Relaxed surfaces of VNbZr2Si2 (P-4m2)

Miller indices refer to the conventional cell with roughly a = 3.8 Å, c = 7.3 Å. A slab's termination, or an adsorbate's site, needn't be the most stable one. Unless it was free, the lattice is the bulk crystal's, which may come from another functional.

A (001) slab (8 Nb, 16 Si, 8 V and 16 Zr atoms, net moment 5.5 μB), relaxed in r2SCAN with the first 16 atoms held:
48
Lattice="7.4895 0 0 3.7448 7.4895 0 0 0 27.7125" pbc="T T F"
Si 1.872 0 12.041
Si 5.617 0 12.041
Si 1.872 3.745 12.041
Si 5.617 3.745 12.041
Zr 3.745 1.872 12.836
Zr 7.49 1.872 12.836
Zr 3.745 5.617 12.836
Zr 7.49 5.617 12.836
Zr 1.872 0 14.877
Zr 5.617 0 14.877
Zr 1.872 3.745 14.877
Zr 5.617 3.745 14.877
Si 3.745 1.872 15.672
Si 7.49 1.872 15.672
Si 3.745 5.617 15.672
Si 7.49 5.617 15.672
Zr 1.872 0 7.657
Zr 5.617 0 7.657
Zr 1.872 3.745 7.657
Zr 5.617 3.745 7.657
Si 3.745 1.872 8.3
Si 7.49 1.872 8.3
Si 3.745 5.617 8.3
Si 7.49 5.617 8.3
V 0 0 10.153
V 3.745 0 10.153
Nb 1.872 1.872 10.161
Nb 5.617 1.872 10.161
V 3.745 3.745 10.153
V 7.49 3.745 10.153
Nb 5.617 5.617 10.161
Nb 9.362 5.617 10.161
V 0 0 17.56
V 3.745 0 17.56
Nb 1.872 1.872 17.552
Nb 5.617 1.872 17.552
V 3.745 3.745 17.56
V 7.49 3.745 17.56
Nb 5.617 5.617 17.552
Nb 9.362 5.617 17.552
Si 1.872 0 19.412
Si 5.617 0 19.412
Si 1.872 3.745 19.412
Si 5.617 3.745 19.412
Zr 3.745 1.872 20.055
Zr 7.49 1.872 20.055
Zr 3.745 5.617 20.055
Zr 7.49 5.617 20.055

A (111) slab (20 Nb, 40 Si, 20 V and 40 Zr atoms), relaxed in r2SCAN with the first 32 atoms held:
120
Lattice="8.2727 0 0 -1.4923 20.0691 0 0 0 26.1957" pbc="T T F"
Si 5.06 2.483 11.219
Si 6.755 7.5 11.219
Si 0.178 12.517 11.219
Si 1.873 17.535 11.219
Si 0.873 1.103 12.484
Si 2.568 6.12 12.484
Si 4.263 11.137 12.484
Si 5.958 16.154 12.484
Zr 1.011 3.851 12.753
Zr 2.706 8.868 12.753
Zr 4.401 13.885 12.753
Zr 6.097 18.903 12.753
V 3.39 1.65 13.098
Nb 4.238 4.158 13.098
V 5.085 6.667 13.098
Nb 5.933 9.175 13.098
V 6.78 11.684 13.098
Nb -0.645 14.193 13.098
V 0.203 16.701 13.098
Nb 1.05 19.21 13.098
Zr 6.617 1.957 13.443
Zr 0.039 6.974 13.443
Zr 1.734 11.992 13.443
Zr 3.429 17.009 13.443
Si 6.755 4.705 13.711
Si 0.178 9.722 13.711
Si 1.873 14.74 13.711
Si 3.568 19.757 13.711
Si 2.568 3.325 14.977
Si 4.263 8.342 14.977
Si 5.958 13.359 14.977
Si -0.62 18.377 14.977
Si 7.417 1.647 7.448
Si 0.836 6.678 7.445
Si 2.535 11.681 7.448
Si 4.226 16.712 7.445
Zr 7.622 4.368 7.883
Zr 1.053 9.389 7.883
Zr 2.739 14.402 7.883
Zr 4.444 19.424 7.883
Nb 2.465 4.682 8.129
Nb 4.168 9.677 8.14
Nb 5.856 14.717 8.129
Nb -0.714 19.712 8.14
V 1.574 2.215 8.203
V 3.259 7.253 8.218
V 4.964 12.25 8.203
V 6.649 17.287 8.218
Zr 4.959 2.501 8.525
Zr 6.641 7.51 8.532
Zr 0.076 12.536 8.525
Zr 1.759 17.544 8.532
Si 3.345 0.244 8.568
Si 5.018 5.269 8.564
Si 6.735 10.278 8.568
Si 0.135 15.304 8.564
Si 0.869 3.905 10.038
Si 2.553 8.923 10.047
Si 4.259 13.94 10.038
Si 5.943 18.958 10.047
Zr 7.586 1.614 10.253
Zr 1.002 6.635 10.253
Zr 2.703 11.649 10.253
Zr 4.393 16.669 10.253
Nb 2.554 1.927 10.604
V 3.381 4.449 10.573
Nb 4.245 6.945 10.604
V 5.071 9.47 10.571
Nb 5.944 11.962 10.604
V 6.771 14.483 10.573
Nb -0.637 16.98 10.604
V 0.188 19.504 10.571
Zr 6.587 4.754 10.929
Zr 0.005 9.774 10.93
Zr 1.704 14.789 10.929
Zr 3.396 19.809 10.93
Zr 1.038 1.04 15.266
Zr 2.735 6.054 15.267
Zr 4.429 11.075 15.266
Zr 6.125 16.088 15.267
Nb 4.225 1.364 15.593
V 5.094 3.871 15.62
Nb 5.921 6.378 15.591
V 6.795 8.885 15.626
Nb -0.657 11.398 15.593
V 0.212 13.905 15.62
Nb 1.038 16.412 15.591
V 1.912 18.919 15.626
Zr 0.033 4.165 15.943
Zr 1.732 9.182 15.945
Zr 3.423 14.2 15.943
Zr 5.123 19.217 15.945
Si 0.194 6.925 16.147
Si 3.585 16.959 16.147
Si 6.763 1.912 16.157
Si 1.88 11.946 16.157
Si 2.589 0.501 17.63
Si 4.281 5.521 17.635
Si 5.979 10.536 17.63
Si -0.602 15.555 17.635
Zr 2.657 3.272 17.668
Zr 4.363 8.296 17.667
Zr 6.047 13.307 17.668
Zr -0.52 18.331 17.667
V 5.192 0.985 17.991
V 6.886 6.024 17.978
V 0.309 11.02 17.991
V 2.003 16.059 17.978
Nb 5.949 3.497 18.063
Nb 7.636 8.491 18.06
Nb 1.066 13.532 18.063
Nb 2.754 18.526 18.06
Zr -0.027 1.357 18.317
Zr 1.67 6.364 18.309
Zr 3.363 11.391 18.317
Zr 5.06 16.399 18.309
Si 1.889 9.084 18.749
Si 5.279 19.118 18.749
Si 0.18 4.09 18.751
Si 3.57 14.125 18.751

A (110) slab (16 Nb, 32 Si, 16 V and 32 Zr atoms), relaxed in r2SCAN with the first 48 atoms held:
96
Lattice="12.9074 0 0 -4.4758 12.1065 0 0 0 24.2678" pbc="T T F"
Zr 8.123 0.081 10.148
Si 2.157 0.78 10.148
Si 6.405 2.246 10.148
Zr 0.438 2.946 10.148
Zr 3.778 3.107 10.148
Si 10.718 3.807 10.148
Si 2.059 5.273 10.148
Zr 9 5.973 10.148
Zr -0.568 6.134 10.148
Si 6.373 6.833 10.148
Si -2.287 8.3 10.148
Zr 4.654 8.999 10.148
Zr 7.993 9.161 10.148
Si 2.027 9.86 10.148
Si 6.275 11.326 10.148
Zr 0.308 12.026 10.148
Nb 0 0 11.472
V 10.734 1.513 11.472
Nb 8.562 3.027 11.472
V 6.389 4.54 11.472
Nb 4.216 6.053 11.472
V 2.043 7.567 11.472
Nb -0.13 9.08 11.472
V -2.303 10.593 11.472
Si 8.578 0.733 12.796
Zr 2.611 1.433 12.796
Zr 5.95 1.594 12.796
Si -0.016 2.294 12.796
Si 4.232 3.76 12.796
Zr 11.173 4.459 12.796
Zr 1.605 4.621 12.796
Si 8.546 5.32 12.796
Si -0.114 6.786 12.796
Zr 6.827 7.486 12.796
Zr -2.741 7.647 12.796
Si 4.2 8.347 12.796
Si 8.448 9.813 12.796
Zr 2.481 10.513 12.796
Zr 5.82 10.674 12.796
Si -0.146 11.373 12.796
V 0 0 14.12
Nb 10.734 1.513 14.12
V 8.562 3.027 14.12
Nb 6.389 4.54 14.12
V 4.216 6.053 14.12
Nb 2.043 7.567 14.12
V -0.13 9.08 14.12
Nb -2.303 10.593 14.12
Si 8.561 0.739 7.455
Si 0.006 2.304 7.456
Si 4.203 3.757 7.458
Si 8.565 5.313 7.46
Si -0.131 6.793 7.455
Si 4.222 8.357 7.456
Si 8.418 9.811 7.458
Si -0.126 11.366 7.46
Zr 2.641 1.445 7.614
Zr 5.924 1.581 7.614
Zr 11.196 4.483 7.612
Zr 1.576 4.612 7.613
Zr 6.857 7.498 7.614
Zr -2.768 7.634 7.614
Zr 2.505 10.536 7.612
Zr 5.791 10.666 7.613
V 0 0.002 8.746
V 4.216 6.055 8.746
Nb 10.739 1.513 8.76
V 8.565 3.02 8.756
Nb 6.389 4.538 8.756
Nb 2.048 7.566 8.76
V -0.127 9.073 8.756
Nb -2.303 10.592 8.756
Zr 8.162 0.13 15.373
Zr 0.415 2.883 15.379
Zr 3.82 3.159 15.378
Zr 8.977 5.91 15.376
Zr -0.529 6.184 15.373
Zr 4.631 8.936 15.379
Zr 8.036 9.212 15.378
Zr 0.285 11.963 15.376
Si 2.205 0.845 15.562
Si 6.378 2.172 15.57
Si 10.763 3.873 15.569
Si 2.025 5.197 15.567
Si 6.421 6.898 15.562
Si -2.314 8.226 15.57
Si 2.071 9.927 15.569
Si 6.241 11.25 15.567
V 10.749 1.508 16.64
V 6.431 4.526 16.647
V 2.058 7.561 16.64
V -2.261 10.579 16.647
Nb 8.579 3.007 16.689
Nb 4.239 6.019 16.665
Nb -0.113 9.06 16.689
Nb -4.453 12.072 16.665

A (112) slab (20 Nb, 40 Si, 20 V and 40 Zr atoms), relaxed in r2SCAN with the first 32 atoms held:
120
Lattice="10.5123 0 0 -0.1596 18.299 0 0 0 24.5648" pbc="T T F"
Zr 8.382 3.356 10.612
Zr 5.714 7.931 10.612
Zr 3.047 12.505 10.612
Zr 0.379 17.08 10.612
Zr 0.636 1.904 11.802
Zr 8.481 6.478 11.802
Zr 5.813 11.053 11.802
Zr 3.145 15.628 11.802
Nb 3.842 2.241 12.282
Si 6.491 2.253 12.299
V 2.508 4.528 12.282
Si 10.372 4.516 12.266
Nb 1.174 6.816 12.282
Si 3.823 6.827 12.299
Si 7.704 9.091 12.266
V 10.353 9.103 12.282
Si 1.155 11.402 12.299
Nb 9.019 11.39 12.282
Si 5.036 13.666 12.266
V 7.685 13.678 12.282
Nb 6.351 15.965 12.282
Si 8.999 15.977 12.299
Si 2.369 18.241 12.266
V 5.017 18.252 12.282
Zr 8.382 0.291 12.763
Zr 5.714 4.865 12.763
Zr 3.047 9.44 12.763
Zr 0.379 14.015 12.763
Zr 8.481 3.413 13.953
Zr 5.813 7.988 13.953
Zr 3.145 12.563 13.953
Zr 0.477 17.137 13.953
Zr 3.339 3.506 7.675
Zr 0.671 8.083 7.675
Zr 8.515 12.656 7.675
Zr 5.847 17.232 7.675
Si 5.286 1.581 7.876
Si 9.137 3.822 7.945
Si 2.616 6.163 7.871
Si 6.481 8.426 7.946
Si -0.05 10.731 7.876
Si 3.801 12.972 7.945
Si 7.792 15.313 7.871
Si 1.145 17.575 7.946
Nb 6.49 3.888 8.013
Nb 3.821 8.479 8.008
Nb 1.154 13.038 8.013
Nb 8.998 17.629 8.008
V 7.873 1.58 8.131
V 5.209 6.188 8.126
V 2.537 10.729 8.131
V -0.127 15.337 8.126
Zr 0.483 1.858 8.559
Zr 8.323 6.423 8.554
Zr 5.659 11.008 8.559
Zr 2.987 15.572 8.554
Zr 3.32 0.407 9.578
Zr 0.654 4.983 9.575
Zr 8.497 9.557 9.578
Zr 5.83 14.133 9.575
Nb 6.506 0.713 10.149
Si 2.503 2.985 10.121
V 5.199 3.026 10.121
Nb 3.842 5.285 10.142
V 2.535 7.605 10.114
Si 10.345 7.561 10.12
Nb 1.171 9.863 10.149
Si 7.679 12.135 10.121
V 10.376 12.175 10.121
Nb 9.018 14.434 10.142
Si 5.01 16.71 10.12
V 7.711 16.754 10.114
Si 9.178 0.743 10.196
Si 6.507 5.315 10.191
Si 3.842 9.893 10.196
Si 1.171 14.464 10.191
V 2.493 1.445 14.447
Si 10.367 1.436 14.372
Nb 1.195 3.741 14.419
Si 3.855 3.774 14.444
Si 7.692 6.009 14.369
V 10.331 6.017 14.45
Si 1.186 8.349 14.446
Nb 9.037 8.316 14.417
Si 5.031 10.586 14.372
V 7.669 10.594 14.447
Nb 6.371 12.89 14.419
Si 9.031 12.924 14.444
Si 2.356 15.158 14.369
V 4.995 15.167 14.45
Nb 3.701 17.465 14.417
Si 6.362 17.499 14.446
Zr 5.693 1.793 14.991
Zr 3.025 6.369 14.987
Zr 0.357 10.942 14.991
Zr 8.202 15.518 14.987
Zr 8.508 0.409 16.009
Zr 5.827 4.98 16.008
Zr 3.172 9.559 16.009
Zr 0.491 14.129 16.008
V 10.244 3.002 16.436
V 7.6 7.561 16.432
V 4.908 12.152 16.436
V 2.264 16.71 16.432
Nb 1.101 0.755 16.554
Si 7.672 2.996 16.617
Nb 8.937 5.341 16.557
Si 5.027 7.568 16.62
Nb 6.277 9.904 16.554
Si 2.336 12.146 16.617
Nb 3.601 14.49 16.557
Si 10.203 16.717 16.62
Si 3.703 0.654 16.692
Si 1.037 5.233 16.69
Si 8.879 9.804 16.692
Si 6.213 14.383 16.69
Zr 2.99 3.293 16.888
Zr 0.315 7.871 16.889
Zr 8.167 12.443 16.888
Zr 5.491 17.021 16.889
